Relaxed surfaces of MgZn2O3 (Imm2)

Miller indices refer to the conventional cell with roughly a = 3.3 Å, b = 9.8 Å, c = 4.6 Å. A slab's termination, or an adsorbate's site, needn't be the most stable one. Unless it was free, the lattice is the bulk crystal's, which may come from another functional.

A (010) slab (5 Mg, 15 O and 10 Zn atoms), relaxed in r2SCAN with the first 10 atoms held:
30
Lattice="3.2307 0 0 0 4.5355 0 0 0 36.8649" pbc="T T F"
Zn 1.615 2.249 15.212
O 0 3.392 15.201
O 1.615 1.124 16.833
Zn 0 4.517 16.822
Mg 1.615 2.267 18.432
O 0 3.375 18.432
O 1.615 1.124 20.032
Zn 0 4.517 20.043
Zn 1.615 2.249 21.653
O 0 3.392 21.664
O 1.615 1.055 7.206
Zn 0 0.174 7.383
Mg 1.615 2.266 8.737
O 0 3.347 8.78
O 1.615 1.12 10.364
Zn 0 4.512 10.395
Zn 1.615 2.24 11.985
O 0 3.385 12.006
O 1.615 1.103 13.601
Mg 0 4.531 13.604
O 1.615 1.103 23.264
Mg 0 4.531 23.261
Zn 1.615 2.24 24.879
O 0 3.385 24.859
O 1.615 1.12 26.501
Zn 0 4.512 26.47
Mg 1.615 2.266 28.127
O 0 3.347 28.085
Zn 0 0.174 29.482
O 1.615 1.055 29.659
